Relaxed structures: Cu10Sn3 with Zn on 8 of 20 Cu sites

The cell and atoms relaxed within their starting symmetry. The learned potential PET-MAD chose the sites of any additives.

The crystal (Cu12Sn6Zn8), relaxed in r2SCAN:
26
Lattice="7.4817 0.1429 0.8347 -3.6429 6.2549 -0.3095 0.8441 0.1878 8.6216" pbc="T T T"
Cu -2.249 3.996 0.141
Zn 0.235 4.22 0.657
Cu 5 0.291 0.933
Cu 1.712 2.155 1.179
Sn -0.871 1.905 1.57
Sn 2.79 4.57 2.171
Cu 4.001 2.253 2.366
Sn -0.846 6.199 2.443
Cu 5.22 4.133 3.741
Zn 1.657 2.246 3.848
Cu 5.234 0.257 3.915
Zn 0.342 4.337 4.185
Zn 4.138 6.397 4.406
Zn 4.103 2.279 4.928
Cu 2.757 4.391 5.039
Cu 6.626 2.313 5.14
Cu -0.409 6.387 5.448
Sn 5.467 4.419 6.592
Sn 5.744 0.386 6.741
Cu 0.557 4.451 6.817
Sn 2.056 2.256 6.877
Cu 3.099 4.566 7.83
Cu 6.947 2.346 8.106
Zn -0.312 6.414 8.193
Zn 4.554 2.536 8.456
Zn 4.659 6.452 8.684
